Relaxed surfaces of ErRh2Si3 (P6/mmm)

Miller indices refer to the conventional cell with roughly a = 10.2 Å, c = 3.9 Å. A slab's termination, or an adsorbate's site, needn't be the most stable one. Unless it was free, the lattice is the bulk crystal's, which may come from another functional.

A (10-10) slab (16 Er, 32 Rh and 48 Si atoms), relaxed in PBEsol with the first 50 atoms held:
96
Lattice="7.7729 0 0 0 10.4757 0 0 0 33.4244" pbc="T T F"
Rh 0 5.238 11.892
Rh 3.886 5.238 11.892
Si 1.943 0 13.384
Si 5.83 0 13.384
Er 0 2.619 13.404
Er 3.886 2.619 13.404
Si 1.943 5.238 13.425
Si 5.83 5.238 13.425
Er 0 7.857 13.404
Er 3.886 7.857 13.404
Rh 0 0 14.917
Rh 3.886 0 14.917
Rh 1.943 3.768 15.395
Rh 5.83 3.768 15.395
Rh 1.943 6.708 15.395
Rh 5.83 6.708 15.395
Si 0 5.238 15.484
Si 3.886 5.238 15.484
Si 1.943 1.327 15.683
Si 5.83 1.327 15.683
Si 1.943 9.149 15.683
Si 5.83 9.149 15.683
Si 0 3.11 16.712
Si 3.886 3.11 16.712
Si 0 7.365 16.712
Si 3.886 7.365 16.712
Er 0 0 17.941
Er 3.886 0 17.941
Rh 1.943 2.298 17.941
Rh 5.83 2.298 17.941
Er 1.943 5.238 17.941
Er 5.83 5.238 17.941
Rh 1.943 8.178 17.941
Rh 5.83 8.178 17.941
Si 0 3.11 19.169
Si 3.886 3.11 19.169
Si 0 7.365 19.169
Si 3.886 7.365 19.169
Si 1.943 1.327 20.199
Si 5.83 1.327 20.199
Si 1.943 9.149 20.199
Si 5.83 9.149 20.199
Si 0 5.238 20.397
Si 3.886 5.238 20.397
Rh 1.943 3.768 20.486
Rh 5.83 3.768 20.486
Rh 1.943 6.708 20.486
Rh 5.83 6.708 20.486
Rh 0 0 20.965
Rh 3.886 0 20.965
Si 0 2.034 7.622
Si 3.886 8.442 7.622
Er 1.943 0 8.571
Er 5.83 0 8.571
Si 3.886 2.167 8.788
Si 0 8.309 8.788
Rh 1.76 3.011 8.951
Rh 6.013 3.011 8.951
Rh 2.126 7.464 8.951
Rh 5.647 7.464 8.951
Er 3.886 5.142 9.169
Er 0 5.334 9.169
Si 0 1.865 10.024
Si 3.886 8.611 10.024
Si 3.886 0.486 10.92
Si 0 9.99 10.92
Si 1.948 3.813 11.228
Si 5.825 3.813 11.228
Si 1.939 6.663 11.228
Si 5.834 6.663 11.228
Rh 1.8 1.395 11.412
Rh 5.972 1.395 11.412
Rh 2.086 9.081 11.412
Rh 5.687 9.081 11.412
Er 3.886 2.554 22.346
Er 0 7.922 22.346
Si 1.943 0 22.523
Si 5.83 0 22.523
Er 0 2.561 22.465
Si 1.943 5.238 22.459
Si 5.83 5.238 22.459
Er 3.886 7.915 22.465
Rh 3.886 5.185 24.103
Rh 0 5.29 24.103
Rh 2.183 1.388 24.483
Rh 5.59 1.388 24.483
Si 1.838 3.78 24.503
Si 5.935 3.78 24.503
Si 2.048 6.695 24.503
Si 5.724 6.695 24.503
Rh 1.703 9.088 24.483
Rh 6.07 9.088 24.483
Si 0 0.438 24.772
Si 3.886 10.038 24.772
Si 3.886 2.921 25.394
Si 0 7.555 25.394

A (10-10) slab (8 Er, 16 Rh and 24 Si atoms), relaxed in PBEsol with the first 24 atoms held:
48
Lattice="3.8865 0 0 0 10.4757 0 0 0 32.3948" pbc="T T F"
Rh 0 5.238 11.892
Si 1.943 0 13.384
Er 0 2.619 13.404
Si 1.943 5.238 13.425
Er 0 7.857 13.404
Rh 0 0 14.917
Rh 1.943 3.768 15.395
Rh 1.943 6.708 15.395
Si 0 5.238 15.484
Si 1.943 1.327 15.683
Si 1.943 9.149 15.683
Si 0 3.11 16.712
Si 0 7.365 16.712
Er 0 0 17.941
Rh 1.943 2.298 17.941
Er 1.943 5.238 17.941
Rh 1.943 8.178 17.941
Si 0 3.11 19.169
Si 0 7.365 19.169
Si 1.943 1.327 20.199
Si 1.943 9.149 20.199
Si 0 5.238 20.397
Rh 1.943 3.768 20.486
Rh 1.943 6.708 20.486
Si 0 2.174 7.858
Si 0 8.301 7.858
Er 1.943 0 8.451
Rh 1.943 2.943 8.93
Rh 1.943 7.533 8.93
Er 0 5.238 8.989
Si 0 2.469 10.33
Si 0 8.007 10.33
Si 0 0 10.718
Si 1.943 3.893 11.187
Si 1.943 6.583 11.187
Rh 1.943 1.407 11.335
Rh 1.943 9.069 11.335
Rh 0 0 21.008
Si 1.943 5.238 22.444
Si 1.943 0 22.493
Er 0 2.55 22.502
Er 0 7.926 22.502
Rh 0 5.238 24.013
Rh 1.943 1.392 24.42
Si 1.943 3.801 24.424
Si 1.943 6.675 24.424
Rh 1.943 9.084 24.42
Si 0 0 24.568

A (11-21) slab (16 Er, 32 Rh and 48 Si atoms), relaxed in PBEsol with the first 36 atoms held:
96
Lattice="11.1734 0 0 -3.5589 10.5914 0 0 0 27.8497" pbc="T T F"
Si 5.694 0.184 11.637
Er 2.028 2.821 11.637
Er 7.614 2.821 11.637
Si -1.639 5.457 11.637
Er 0.248 8.116 11.637
Si 4.698 4.431 11.93
Si 2.704 5.865 11.93
Si 7.046 5.933 12.428
Si 3.38 8.569 12.428
Rh 3.406 0.376 12.513
Rh -0.728 3.348 12.513
Rh 4.758 6.618 13.006
Rh 7.614 0.23 13.198
Si 4.698 2.327 13.198
Si 0.709 5.195 13.198
Rh -2.207 7.291 13.198
Er 6.511 9.056 13.198
Rh 0.65 0.904 13.389
Rh 6.136 4.173 13.882
Rh 2.001 7.145 13.882
Si 9.534 1.588 13.967
Si -1.531 9.544 13.967
Si 2.704 1.656 14.465
Si 0.709 3.09 14.465
Si 7.046 2.065 14.758
Er 3.38 4.701 14.758
Er 8.966 4.701 14.758
Si -0.287 7.337 14.758
Er 1.6 9.997 14.758
Si 6.05 6.311 15.051
Si 4.055 7.745 15.051
Si 8.398 7.813 15.549
Si 4.731 10.449 15.549
Rh 4.758 2.256 15.634
Rh 0.623 5.229 15.634
Rh 6.11 8.498 16.127
Rh 3.539 0.342 7.838
Rh -0.803 3.464 7.838
Er 0.737 1.026 8.509
Si 3.345 2.551 8.603
Si 1.352 3.983 8.603
Er 6.142 1.007 8.672
Si 8.1 3.554 8.69
Er -1.002 6.143 8.672
Si 7.674 7.726 8.693
Si 0.789 8.811 8.69
Si 4.879 9.735 8.693
Rh 9.051 1.439 9.374
Rh -1.519 9.038 9.374
Si 5.773 4.117 9.504
Si 2.064 6.784 9.504
Rh 3.386 4.71 9.756
Rh 7.649 5.586 10.016
Rh 2.859 9.03 10.016
Si 3.312 0.445 10.081
Si -0.633 3.282 10.081
Rh 6.907 9.608 10.134
Er 5.114 7.114 10.178
Rh 4.745 2.278 10.749
Rh 0.648 5.223 10.749
Si 8.32 7.79 10.997
Si 4.734 10.368 10.997
Si 10.538 1.197 11.272
Si -2.222 10.371 11.272
Er 0.296 0.412 16.24
Rh 8.979 2.024 16.372
Si 6.043 4.272 16.355
Si 2.125 7.089 16.355
Rh -0.941 9.156 16.372
Rh 2.016 2.804 16.509
Si 3.384 0.847 17.068
Si -0.275 3.478 17.068
Rh 7.482 6.143 17.134
Rh 3.44 9.049 17.134
Si 4.058 3.575 17.567
Si 2.096 4.986 17.567
Si 8.292 3.868 17.659
Si 1.025 9.092 17.659
Er 6.469 1.336 17.819
Er -0.794 6.558 17.819
Er 4.708 6.549 17.944
Si 7.901 8.378 17.938
Si 5.425 10.158 17.938
Si 9.848 1.8 18.683
Si -1.431 9.909 18.683
Rh 6.092 4.145 18.769
Rh 1.988 7.095 18.769
Rh 7.487 10.414 19.064
Rh 4.226 0.332 19.307
Er 1.632 2.27 19.305
Rh -1.032 4.112 19.307
Si 8.042 5.327 19.517
Si 2.488 9.32 19.517
Rh 3.264 4.54 19.583
Si 4.632 2.599 19.906
Si 0.988 5.219 19.906

A (10-11) slab (12 Er, 24 Rh and 36 Si atoms), relaxed in PBEsol with the first 29 atoms held:
72
Lattice="10.4757 0 0 5.2378 9.8696 0 0 0 25.5216" pbc="T T F"
Si 2.128 1.129 10.737
Si 8.348 1.129 10.737
Er 5.238 0 11.22
Si 10.476 4.916 11.228
Si 5.238 4.953 11.212
Si 7.365 8.74 11.704
Si 13.586 8.74 11.704
Rh 9.006 3.105 12.004
Rh 11.946 3.105 12.004
Si 3.911 2.841 12.117
Si 6.565 2.841 12.117
Si 5.238 7.611 12.188
Rh 10.476 7.09 12.411
Rh 2.94 0.765 13.007
Rh 7.536 0.765 13.007
Er 10.476 0.765 13.007
Er 7.857 5.7 13.007
Er 13.095 5.7 13.007
Rh 5.238 4.31 13.602
Si 10.476 3.789 13.825
Si 9.149 8.559 13.896
Si 11.803 8.559 13.896
Rh 6.708 8.295 14.009
Rh 14.244 8.295 14.009
Si 2.128 2.66 14.309
Si 8.348 2.66 14.309
Er 5.238 1.53 14.793
Si 10.476 6.447 14.801
Si 5.238 6.484 14.785
Si 5.238 3.32 7.575
Er 10.476 8.584 7.877
Si 10.476 3.473 8.06
Si 8.222 6.881 8.316
Si 12.73 6.881 8.316
Rh 1.519 1.666 8.515
Rh 8.957 1.666 8.515
Si 3.925 1.337 8.605
Si 6.55 1.337 8.605
Si 5.238 5.376 8.806
Rh 10.476 5.724 8.874
Er 5.238 9.156 9.348
Er 2.583 4.105 9.493
Er 7.893 4.105 9.493
Rh 8.166 9.124 9.452
Rh 12.786 9.124 9.452
Rh 5.238 2.845 10.055
Si 10.476 2.151 10.286
Rh 3.814 6.771 10.258
Rh 6.662 6.771 10.258
Si 9.104 7.095 10.508
Si 11.847 7.095 10.508
Si 1.382 0.291 15.443
Si 9.094 0.291 15.443
Si 3.825 4.319 15.462
Si 6.65 4.319 15.462
Rh 9.051 4.626 15.654
Rh 11.901 4.626 15.654
Rh 10.476 8.544 16.086
Rh 2.83 2.237 16.491
Rh 7.646 2.237 16.491
Er 7.792 7.224 16.496
Er 13.159 7.224 16.496
Er 10.476 2.422 16.937
Si 3.717 0.169 17.095
Si 6.758 0.169 17.095
Rh 5.238 5.681 17.101
Si 10.476 6.07 17.133
Rh 6.701 9.745 17.635
Rh 14.25 9.745 17.635
Si 3.212 4.287 17.708
Si 7.264 4.287 17.708
Si 5.238 7.946 17.806

A (21-31) slab (16 Er, 32 Rh and 48 Si atoms), relaxed in PBEsol with the first 41 atoms held:
96
Lattice="11.1734 0 0 -2.2071 12.8564 0 0 0 25.3744" pbc="T T F"
Si -0.212 11.465 10.717
Rh 3.432 0.566 10.933
Si 8.183 3.848 11.014
Si 2.028 7.059 11.026
Si 1.352 4.315 11.199
Rh 2.704 9.432 11.226
Rh 6.912 10.131 11.248
Si 3.347 2.924 11.547
Si 4.624 10.936 11.643
Er 0.676 1.291 11.654
Er 6.263 1.291 11.654
Si 5.694 4.502 11.666
Er 5.159 7.719 11.654
Si 6.972 12.514 11.761
Rh 3.406 5.307 12.061
Rh 7.614 6.007 12.083
Si 8.966 11.123 12.109
Si 8.29 8.379 12.283
Si 2.136 11.59 12.294
Rh 9.093 2.015 12.376
Si -0.643 3.973 12.592
Rh 0.65 6.031 12.783
Er 0.248 9.01 12.94
Rh -0.153 11.989 13.097
Si 3.347 1.191 13.288
Rh 4.784 3.148 13.504
Si 9.534 6.43 13.586
Si 3.38 9.641 13.597
Si 2.704 6.897 13.771
Rh 4.055 12.013 13.797
Rh 8.264 12.713 13.819
Si 4.698 5.506 14.119
Si 8.183 0.661 14.214
Er 2.028 3.873 14.226
Er 7.614 3.873 14.226
Si 7.046 7.084 14.237
Er 6.511 10.301 14.226
Si 10.53 2.239 14.333
Rh 4.758 7.889 14.632
Si 1.352 0.848 14.681
Rh 8.966 8.588 14.654
Rh 8.98 1.113 7.816
Er 8.651 3.849 8.112
Rh 8.534 6.951 8.201
Si -0.824 8.454 8.175
Si 0.024 1.688 8.429
Rh -0.128 10.773 8.509
Si 6.721 1.253 8.622
Si 2.097 0.301 8.708
Rh 1.253 7.093 8.712
Si 0.869 4.744 8.817
Rh 5.602 7.611 8.789
Er 8.337 11.698 8.963
Si 4.408 1.975 9.214
Si 3.377 8.226 9.172
Si 7.625 8.795 9.224
Si 5.466 9.963 9.159
Er 2.683 11.539 9.242
Er 3.838 5.115 9.252
Rh 2.053 2.635 9.369
Rh 6.274 3.488 9.538
Si 6.952 5.893 9.708
Rh 5.527 12.265 9.793
Si 9.287 1.324 10.038
Si 0.752 9.078 9.951
Rh 10.47 3.433 10.172
Er 10.002 6.417 10.451
Rh -1.578 9.404 10.511
Si 5.658 1.311 14.817
Si -1.507 10.981 14.834
Rh -0.705 4.625 14.954
Si 0.835 6.48 15.215
Rh 2.094 8.667 15.422
Er 1.622 11.672 15.413
Rh 3.452 1.758 15.725
Si -0.278 8.889 15.938
Si 4.715 3.817 15.978
Rh 6.141 5.796 16.092
Si 4.025 9.837 16.14
Si 4.861 12.19 16.154
Rh 7.524 1.689 16.341
Rh 0.598 2.513 16.488
Si 6.444 8.113 16.506
Er 10.055 0.061 16.618
Si 9.443 3.125 16.586
Er 9.061 6.428 16.622
Si 8.395 9.849 16.717
Er 3.311 6.333 16.798
Rh 6.138 10.38 17.024
Si 1.845 0.465 17.06
Si 7.164 3.947 17.116
Rh -0.686 10.97 17.131
Si 0.671 4.83 17.19
Si 2.704 3.552 17.261
Rh 0.64 7.208 17.397
Si 1.223 9.543 17.675
